Relaxed structures from a DFT study of the reaction Si2H6(g) → Si2H5* + H* (dissociative adsorption) at the two atoms of one dimer (bare Ge and bare Ge) on clean Ge(001)-2×1, strained by +1.5% in its plane

They can include metastable forms and reference structures, such as a clean host or a free molecule. Learned potentials proposed many of the starting structures, and made any amorphous part.

A slab (Ge112H32), relaxed in r2SCAN+rVV10 with the first 64 atoms held:
144
Lattice="16.241 0 0 0 16.241 0 0 0 27.5" pbc="T T F"
H 2.03 0.848 6
H 6.09 0.848 6
H 10.151 0.848 6
H 14.211 0.848 6
H 2.03 3.212 6
H 6.09 3.212 6
H 10.151 3.212 6
H 14.211 3.212 6
H 2.03 4.908 6
H 6.09 4.908 6
H 10.151 4.908 6
H 14.211 4.908 6
H 2.03 7.272 6
H 6.09 7.272 6
H 10.151 7.272 6
H 14.211 7.272 6
H 2.03 8.969 6
H 6.09 8.969 6
H 10.151 8.969 6
H 14.211 8.969 6
H 2.03 11.333 6
H 6.09 11.333 6
H 10.151 11.333 6
H 14.211 11.333 6
H 2.03 13.029 6
H 6.09 13.029 6
H 10.151 13.029 6
H 14.211 13.029 6
H 2.03 15.393 6
H 6.09 15.393 6
H 10.151 15.393 6
H 14.211 15.393 6
Ge 2.03 2.03 6.987
Ge 6.09 2.03 6.987
Ge 10.151 2.03 6.987
Ge 14.211 2.03 6.987
Ge 2.03 6.09 6.987
Ge 6.09 6.09 6.987
Ge 10.151 6.09 6.987
Ge 14.211 6.09 6.987
Ge 2.03 10.151 6.987
Ge 6.09 10.151 6.987
Ge 10.151 10.151 6.987
Ge 14.211 10.151 6.987
Ge 2.03 14.211 6.987
Ge 6.09 14.211 6.987
Ge 10.151 14.211 6.987
Ge 14.211 14.211 6.987
Ge 0 2.03 8.387
Ge 4.06 2.03 8.387
Ge 8.12 2.03 8.387
Ge 12.181 2.03 8.387
Ge 0 6.09 8.387
Ge 4.06 6.09 8.387
Ge 8.12 6.09 8.387
Ge 12.181 6.09 8.387
Ge 0 10.151 8.387
Ge 4.06 10.151 8.387
Ge 8.12 10.151 8.387
Ge 12.181 10.151 8.387
Ge 0 14.211 8.387
Ge 4.06 14.211 8.387
Ge 8.12 14.211 8.387
Ge 12.181 14.211 8.387
Ge 4.125 0 9.778
Ge 8.109 0 9.785
Ge 12.247 0.001 9.778
Ge 16.229 0 9.785
Ge 4.072 4.062 9.783
Ge 8.053 4.06 9.779
Ge 12.193 4.061 9.784
Ge 16.175 4.06 9.778
Ge 4.125 8.121 9.779
Ge 8.109 8.12 9.784
Ge 12.247 8.12 9.778
Ge 16.229 8.122 9.785
Ge 4.074 12.18 9.783
Ge 8.055 12.18 9.778
Ge 12.194 12.181 9.783
Ge 16.174 12.181 9.779
Ge 2.068 0.001 11.081
Ge 1.992 4.062 11.078
Ge 10.112 4.057 11.08
Ge 2.069 8.122 11.078
Ge 10.189 8.118 11.08
Ge 1.991 12.182 11.077
Ge 10.113 12.173 11.075
Ge 10.19 16.236 11.081
Ge 6.12 0.001 11.277
Ge 14.24 0.001 11.277
Ge 6.06 4.061 11.277
Ge 14.181 4.06 11.277
Ge 6.12 8.121 11.276
Ge 14.24 8.122 11.278
Ge 6.061 12.182 11.276
Ge 14.181 12.182 11.278
Ge 2.03 2.033 12.449
Ge 2.03 6.092 12.449
Ge 10.15 14.201 12.446
Ge 10.15 2.026 12.453
Ge 10.149 6.088 12.451
Ge 10.149 10.146 12.452
Ge 2.028 10.152 12.45
Ge 2.03 14.21 12.452
Ge 6.088 2.032 12.726
Ge 14.211 2.031 12.724
Ge 6.089 6.092 12.727
Ge 14.21 6.09 12.724
Ge 6.091 10.152 12.724
Ge 14.208 10.152 12.725
Ge 6.093 14.211 12.725
Ge 14.21 14.213 12.727
Ge 3.961 1.906 14.04
Ge 12.084 1.911 14.039
Ge 0.096 2.153 14.036
Ge 8.214 2.16 14.045
Ge 0.097 5.964 14.036
Ge 8.216 5.968 14.04
Ge 3.962 6.215 14.041
Ge 12.084 6.222 14.037
Ge 3.965 10.028 14.035
Ge 12.081 10.025 14.041
Ge 0.093 10.275 14.039
Ge 8.216 10.276 14.041
Ge 0.095 14.084 14.044
Ge 8.221 14.089 14.033
Ge 3.966 14.337 14.039
Ge 12.082 14.338 14.038
Ge 9.116 0.007 14.806
Ge 3.062 4.061 14.813
Ge 11.185 4.067 14.808
Ge 0.998 8.121 14.805
Ge 9.116 8.122 14.813
Ge 3.066 12.182 14.808
Ge 11.183 12.184 14.811
Ge 0.996 16.237 14.811
Ge 3.397 0 15.627
Ge 11.513 0.004 15.62
Ge 0.658 4.059 15.623
Ge 8.784 4.066 15.629
Ge 3.395 8.124 15.619
Ge 11.518 8.121 15.631
Ge 0.663 12.177 15.631
Ge 8.782 12.185 15.624

A slab (Ge112H38Si2), relaxed in r2SCAN+rVV10 with the first 64 atoms held:
152
Lattice="16.241 0 0 0 16.241 0 0 0 27.5" pbc="T T F"
H 2.03 0.848 6
H 6.09 0.848 6
H 10.151 0.848 6
H 14.211 0.848 6
H 2.03 3.212 6
H 6.09 3.212 6
H 10.151 3.212 6
H 14.211 3.212 6
H 2.03 4.908 6
H 6.09 4.908 6
H 10.151 4.908 6
H 14.211 4.908 6
H 2.03 7.272 6
H 6.09 7.272 6
H 10.151 7.272 6
H 14.211 7.272 6
H 2.03 8.969 6
H 6.09 8.969 6
H 10.151 8.969 6
H 14.211 8.969 6
H 2.03 11.333 6
H 6.09 11.333 6
H 10.151 11.333 6
H 14.211 11.333 6
H 2.03 13.029 6
H 6.09 13.029 6
H 10.151 13.029 6
H 14.211 13.029 6
H 2.03 15.393 6
H 6.09 15.393 6
H 10.151 15.393 6
H 14.211 15.393 6
Ge 2.03 2.03 6.987
Ge 6.09 2.03 6.987
Ge 10.151 2.03 6.987
Ge 14.211 2.03 6.987
Ge 2.03 6.09 6.987
Ge 6.09 6.09 6.987
Ge 10.151 6.09 6.987
Ge 14.211 6.09 6.987
Ge 2.03 10.151 6.987
Ge 6.09 10.151 6.987
Ge 10.151 10.151 6.987
Ge 14.211 10.151 6.987
Ge 2.03 14.211 6.987
Ge 6.09 14.211 6.987
Ge 10.151 14.211 6.987
Ge 14.211 14.211 6.987
Ge 0 2.03 8.387
Ge 4.06 2.03 8.387
Ge 8.12 2.03 8.387
Ge 12.181 2.03 8.387
Ge 0 6.09 8.387
Ge 4.06 6.09 8.387
Ge 8.12 6.09 8.387
Ge 12.181 6.09 8.387
Ge 0 10.151 8.387
Ge 4.06 10.151 8.387
Ge 8.12 10.151 8.387
Ge 12.181 10.151 8.387
Ge 0 14.211 8.387
Ge 4.06 14.211 8.387
Ge 8.12 14.211 8.387
Ge 12.181 14.211 8.387
Ge 4.126 0 9.779
Ge 12.241 0 9.781
Ge 16.227 0 9.785
Ge 4.079 4.061 9.781
Ge 8.059 4.06 9.775
Ge 12.194 4.06 9.782
Ge 16.178 4.061 9.778
Ge 4.126 8.12 9.781
Ge 8.105 8.124 9.779
Ge 12.24 8.119 9.781
Ge 16.227 8.12 9.786
Ge 4.072 12.18 9.785
Ge 8.057 12.181 9.779
Ge 12.192 12.18 9.784
Ge 16.174 12.181 9.78
Ge 8.105 16.237 9.779
Ge 2.068 0.003 11.081
Ge 2 4.063 11.073
Ge 10.114 4.058 11.076
Ge 2.068 8.12 11.083
Ge 10.177 8.124 11.08
Ge 1.991 12.183 11.082
Ge 10.114 12.181 11.083
Ge 10.177 16.236 11.078
Ge 6.122 -0.001 11.276
Ge 14.238 0.001 11.278
Ge 6.067 4.061 11.275
Ge 14.185 4.06 11.275
Ge 6.123 8.119 11.277
Ge 14.237 8.119 11.279
Ge 6.062 12.18 11.277
Ge 14.18 12.181 11.279
Ge 2.038 2.038 12.447
Ge 10.15 2.022 12.436
Ge 10.15 6.095 12.434
Ge 2.037 6.086 12.452
Ge 2.031 10.152 12.456
Ge 10.15 10.153 12.456
Ge 2.029 14.215 12.455
Ge 10.15 14.209 12.455
Ge 6.108 2.03 12.722
Ge 14.212 2.031 12.725
Ge 6.111 6.09 12.727
Ge 14.21 6.088 12.728
Ge 14.209 10.15 12.728
Ge 6.096 10.15 12.726
Ge 6.092 14.209 12.727
Ge 14.208 14.213 12.73
Ge 3.978 1.899 14.032
Ge 12.059 1.907 13.995
Ge 0.11 2.149 14.029
Ge 8.231 2.166 14.043
Ge 0.104 5.967 14.04
Ge 8.238 5.952 14.047
Ge 3.979 6.219 14.035
Ge 12.056 6.214 13.997
Ge 3.968 10.028 14.042
Ge 12.084 10.026 14.045
Ge 0.095 10.274 14.044
Ge 8.221 10.272 14.048
Ge 0.094 14.085 14.047
Ge 8.217 14.081 14.044
Ge 3.964 14.334 14.041
Ge 12.083 14.341 14.049
Ge 9.114 0.001 14.791
Ge 3.107 4.058 14.81
Ge 1 8.122 14.815
Ge 9.129 8.115 14.798
Ge 3.065 12.181 14.816
Ge 11.185 12.182 14.819
Ge 1 16.237 14.816
Ge 11.228 4.06 14.918
H 14.149 4.259 15.459
Ge 3.403 0.001 15.625
Ge 11.503 0.022 15.604
Ge 0.707 4.056 15.606
Ge 3.402 8.12 15.625
Ge 11.52 8.103 15.608
Ge 0.664 12.179 15.629
Ge 8.783 12.178 15.63
Ge 8.755 4.054 15.685
H 14.55 0.958 16.62
H 12.096 3.959 16.667
Si 13.647 3.989 16.823
Si 14.319 1.928 17.72
H 13.882 5.162 17.701
H 15.581 2.141 18.472
H 13.271 1.419 18.637

A slab (Ge112H38Si2), relaxed in r2SCAN+rVV10 with the first 64 atoms held:
152
Lattice="16.241 0 0 0 16.241 0 0 0 27.5" pbc="T T F"
H 2.03 0.848 6
H 6.09 0.848 6
H 10.151 0.848 6
H 14.211 0.848 6
H 2.03 3.212 6
H 6.09 3.212 6
H 10.151 3.212 6
H 14.211 3.212 6
H 2.03 4.908 6
H 6.09 4.908 6
H 10.151 4.908 6
H 14.211 4.908 6
H 2.03 7.272 6
H 6.09 7.272 6
H 10.151 7.272 6
H 14.211 7.272 6
H 2.03 8.969 6
H 6.09 8.969 6
H 10.151 8.969 6
H 14.211 8.969 6
H 2.03 11.333 6
H 6.09 11.333 6
H 10.151 11.333 6
H 14.211 11.333 6
H 2.03 13.029 6
H 6.09 13.029 6
H 10.151 13.029 6
H 14.211 13.029 6
H 2.03 15.393 6
H 6.09 15.393 6
H 10.151 15.393 6
H 14.211 15.393 6
Ge 2.03 2.03 6.987
Ge 6.09 2.03 6.987
Ge 10.151 2.03 6.987
Ge 14.211 2.03 6.987
Ge 2.03 6.09 6.987
Ge 6.09 6.09 6.987
Ge 10.151 6.09 6.987
Ge 14.211 6.09 6.987
Ge 2.03 10.151 6.987
Ge 6.09 10.151 6.987
Ge 10.151 10.151 6.987
Ge 14.211 10.151 6.987
Ge 2.03 14.211 6.987
Ge 6.09 14.211 6.987
Ge 10.151 14.211 6.987
Ge 14.211 14.211 6.987
Ge 0 2.03 8.387
Ge 4.06 2.03 8.387
Ge 8.12 2.03 8.387
Ge 12.181 2.03 8.387
Ge 0 6.09 8.387
Ge 4.06 6.09 8.387
Ge 8.12 6.09 8.387
Ge 12.181 6.09 8.387
Ge 0 10.151 8.387
Ge 4.06 10.151 8.387
Ge 8.12 10.151 8.387
Ge 12.181 10.151 8.387
Ge 0 14.211 8.387
Ge 4.06 14.211 8.387
Ge 8.12 14.211 8.387
Ge 12.181 14.211 8.387
Ge 4.127 0 9.779
Ge 8.109 0 9.784
Ge 12.246 0 9.778
Ge 16.229 0.001 9.785
Ge 4.072 4.06 9.784
Ge 8.059 4.061 9.779
Ge 12.196 4.057 9.781
Ge 16.174 4.06 9.778
Ge 4.125 8.121 9.777
Ge 8.109 8.121 9.783
Ge 12.243 8.121 9.778
Ge 16.225 8.122 9.782
Ge 4.072 12.181 9.784
Ge 8.058 12.18 9.779
Ge 12.193 12.181 9.783
Ge 16.173 12.181 9.778
Ge 2.069 0.002 11.081
Ge 1.99 4.062 11.078
Ge 10.121 4.056 11.077
Ge 2.065 8.126 11.074
Ge 10.187 8.12 11.082
Ge 1.99 12.182 11.078
Ge 10.117 12.177 11.083
Ge 10.188 16.239 11.082
Ge 6.121 0 11.278
Ge 14.24 -0.001 11.277
Ge 6.062 4.061 11.275
Ge 14.181 4.062 11.277
Ge 6.119 8.121 11.275
Ge 14.237 8.122 11.275
Ge 6.062 12.182 11.276
Ge 14.18 12.18 11.278
Ge 2.023 6.097 12.443
Ge 10.147 6.081 12.44
Ge 2.03 2.034 12.455
Ge 10.152 2.028 12.454
Ge 2.026 10.152 12.452
Ge 10.143 10.151 12.455
Ge 2.03 14.211 12.451
Ge 10.151 14.209 12.452
Ge 6.089 2.032 12.725
Ge 14.209 2.03 12.724
Ge 6.089 6.09 12.724
Ge 14.2 6.094 12.727
Ge 14.199 10.15 12.727
Ge 6.088 10.151 12.722
Ge 6.09 14.211 12.728
Ge 14.208 14.211 12.727
Ge 3.965 1.909 14.045
Ge 12.086 1.903 14.042
Ge 0.093 2.155 14.042
Ge 8.214 2.152 14.041
Ge 0.092 5.968 14.036
Ge 8.234 5.965 14.004
Ge 3.955 6.218 14.027
Ge 12.072 6.229 14.04
Ge 3.963 10.029 14.037
Ge 12.073 10.017 14.047
Ge 0.09 10.276 14.039
Ge 8.22 10.286 14.022
Ge 0.095 14.086 14.04
Ge 8.218 14.084 14.043
Ge 3.963 14.336 14.041
Ge 12.081 14.335 14.044
Ge 0.994 0 14.813
Ge 9.117 -0.001 14.818
Ge 3.062 4.064 14.81
Ge 11.191 4.064 14.796
Ge 0.99 8.122 14.815
Ge 3.061 12.181 14.812
Ge 11.177 12.176 14.804
Ge 9.062 8.124 14.901
Ge 3.397 0.002 15.628
Ge 11.52 0 15.628
Ge 0.661 4.064 15.623
Ge 8.796 4.068 15.598
Ge 3.401 8.12 15.617
Ge 0.658 12.179 15.627
Ge 8.781 12.174 15.622
Ge 11.527 8.122 15.663
H 5.877 5.501 16.417
H 8.054 8.168 16.594
Si 6.237 5.85 17.815
H 9.39 6.602 17.859
Si 8.083 7.295 17.858
H 5.085 6.52 18.468
H 6.593 4.622 18.568
H 8.039 8.289 18.959

A slab (Ge112H38Si2), relaxed in r2SCAN+rVV10 with the first 64 atoms held:
152
Lattice="16.241 0 0 0 16.241 0 0 0 27.5" pbc="T T F"
H 2.03 0.848 6
H 6.09 0.848 6
H 10.151 0.848 6
H 14.211 0.848 6
H 2.03 3.212 6
H 6.09 3.212 6
H 10.151 3.212 6
H 14.211 3.212 6
H 2.03 4.908 6
H 6.09 4.908 6
H 10.151 4.908 6
H 14.211 4.908 6
H 2.03 7.272 6
H 6.09 7.272 6
H 10.151 7.272 6
H 14.211 7.272 6
H 2.03 8.969 6
H 6.09 8.969 6
H 10.151 8.969 6
H 14.211 8.969 6
H 2.03 11.333 6
H 6.09 11.333 6
H 10.151 11.333 6
H 14.211 11.333 6
H 2.03 13.029 6
H 6.09 13.029 6
H 10.151 13.029 6
H 14.211 13.029 6
H 2.03 15.393 6
H 6.09 15.393 6
H 10.151 15.393 6
H 14.211 15.393 6
Ge 2.03 2.03 6.987
Ge 6.09 2.03 6.987
Ge 10.151 2.03 6.987
Ge 14.211 2.03 6.987
Ge 2.03 6.09 6.987
Ge 6.09 6.09 6.987
Ge 10.151 6.09 6.987
Ge 14.211 6.09 6.987
Ge 2.03 10.151 6.987
Ge 6.09 10.151 6.987
Ge 10.151 10.151 6.987
Ge 14.211 10.151 6.987
Ge 2.03 14.211 6.987
Ge 6.09 14.211 6.987
Ge 10.151 14.211 6.987
Ge 14.211 14.211 6.987
Ge 0 2.03 8.387
Ge 4.06 2.03 8.387
Ge 8.12 2.03 8.387
Ge 12.181 2.03 8.387
Ge 0 6.09 8.387
Ge 4.06 6.09 8.387
Ge 8.12 6.09 8.387
Ge 12.181 6.09 8.387
Ge 0 10.151 8.387
Ge 4.06 10.151 8.387
Ge 8.12 10.151 8.387
Ge 12.181 10.151 8.387
Ge 0 14.211 8.387
Ge 4.06 14.211 8.387
Ge 8.12 14.211 8.387
Ge 12.181 14.211 8.387
Ge 4.125 0.001 9.777
Ge 8.108 0 9.783
Ge 12.246 0 9.778
Ge 16.227 0 9.784
Ge 4.071 4.06 9.783
Ge 8.057 4.061 9.779
Ge 12.195 4.058 9.781
Ge 16.174 4.06 9.778
Ge 4.125 8.121 9.778
Ge 8.109 8.122 9.784
Ge 12.244 8.121 9.779
Ge 16.226 8.121 9.785
Ge 4.073 12.18 9.784
Ge 8.059 12.18 9.78
Ge 12.196 12.182 9.781
Ge 16.174 12.18 9.779
Ge 2.067 0.001 11.078
Ge 10.188 0.001 11.08
Ge 1.991 4.061 11.08
Ge 10.119 4.058 11.077
Ge 2.068 8.121 11.079
Ge 10.188 8.124 11.083
Ge 1.991 12.18 11.08
Ge 10.121 12.181 11.079
Ge 6.118 0.003 11.274
Ge 14.238 -0.001 11.278
Ge 6.06 4.06 11.274
Ge 14.181 4.06 11.276
Ge 6.119 8.122 11.274
Ge 14.236 8.121 11.277
Ge 6.062 12.18 11.276
Ge 14.179 12.178 11.279
Ge 10.145 6.085 12.441
Ge 2.027 14.211 12.449
Ge 10.151 14.212 12.448
Ge 2.028 2.03 12.452
Ge 10.15 2.029 12.454
Ge 2.027 6.092 12.451
Ge 2.028 10.15 12.455
Ge 10.145 10.159 12.451
Ge 6.088 2.032 12.724
Ge 14.207 2.029 12.725
Ge 6.085 6.091 12.721
Ge 14.201 6.089 12.725
Ge 14.197 10.148 12.731
Ge 6.089 10.15 12.725
Ge 6.084 14.214 12.719
Ge 14.206 14.21 12.727
Ge 3.962 1.906 14.04
Ge 12.082 1.902 14.045
Ge 0.092 2.153 14.04
Ge 8.213 2.159 14.041
Ge 0.091 5.965 14.039
Ge 8.225 5.955 14.005
Ge 3.962 6.216 14.041
Ge 12.072 6.216 14.038
Ge 3.965 10.026 14.044
Ge 0.09 10.273 14.041
Ge 8.228 10.279 14.015
Ge 0.094 14.086 14.039
Ge 8.21 14.095 14.027
Ge 3.96 14.337 14.038
Ge 12.079 14.333 14.043
Ge 12.07 10.016 14.054
Ge 0.992 -0.001 14.811
Ge 9.112 0.005 14.811
Ge 3.062 4.061 14.811
Ge 11.177 4.059 14.8
Ge 0.99 8.119 14.816
Ge 3.064 12.181 14.81
Ge 11.178 12.178 14.81
Ge 9.064 8.112 14.891
Ge 3.395 0 15.626
Ge 0.661 4.06 15.625
Ge 8.781 4.071 15.611
Ge 3.395 8.12 15.627
Ge 0.663 12.179 15.623
Ge 8.77 12.193 15.603
Ge 11.512 16.239 15.627
Ge 11.527 8.105 15.656
H 8.213 7.908 16.655
H 6.73 9.767 17.057
H 10.548 10.448 17.55
Si 7.741 8.912 17.72
Si 9.605 10.014 18.608
H 7.085 8.04 18.727
H 9.129 11.187 19.382
H 10.292 9.064 19.519
